Hf5ZrC (Cm)

Hf5ZrC was modelled from Hf6C (P-31m; itself a constructed crystal) by replacing 16.7% of the Hf by Zr in an ordered pattern.

r2SCAN: meta-GGA DFT (our DFT code), gave the structure
PBEsol: plane-wave DFT (our DFT code), relaxed for itself
PET-MAD-S 1.6: machine-learned potential, relaxed for itself
AM05: plane-wave DFT (VASP), at the r2SCAN geometry

Computing times, on virtual CPUs of a shared AMD EPYC server
Method | k-points | One run
r2SCAN (our DFT code) | 8×8×7 | 3.4 min on 1 CPU
PBEsol (our DFT code) | 8×8×7 | 2.4 min on 1 CPU
AM05 (VASP) | 8×8×7 | not given
PET-MAD-S 1.6 | n/a | under 1 s on 1 CPU
One run is the wall time to compute the 7-atom cell from scratch, at fixed geometry with those k-points, plus any analysis of its bands, orbitals and charges, which differs between methods.

The formation energy's elemental references include diamond-cubic C. The density of states is a broadened average over interpolated bands, and can be 20% or more from the value at the Fermi level itself.

data_Hf5ZrC
_symmetry_space_group_name_H-M 'Cm'
_symmetry_Int_Tables_number 8
_cell_length_a 5.636
_cell_length_b 9.693
_cell_length_c 5.212
_cell_angle_alpha 90
_cell_angle_beta 90.18
_cell_angle_gamma 90
loop_
_atom_site_label
_atom_site_fract_x
_atom_site_fract_y
_atom_site_fract_z
C1 0.9999 0 0.9985
Zr1 0.6722 0 0.2574
Hf1 0.3244 0 0.7462
Hf2 0.1613 0.1634 0.2532
Hf3 0.3405 0.3351 0.7458

Property | r2SCAN | PBEsol | PET-MAD-S 1.6 | AM05
Formation energy (eV/atom) | −0.291 | −0.245 | −0.284 | n/a
Volume per atom (Å³) | 20.34 | 19.70 | 20.39 | n/a
Bulk modulus (GPa) | n/a | 122 | 98 | n/a
Density of states within 0.4 eV of E_F (states/eV per atom) | 0.73 | 0.85 | n/a | 0.87
Shear modulus (GPa) | n/a | 67 | 66 | n/a
Debye temperature from elasticity (K) | n/a | 291 | 287 | n/a

It has no band gap in r2SCAN, and the states at the Fermi level are mainly Hf d.

At 0 K, r2SCAN finds no imaginary vibration at the zone centre.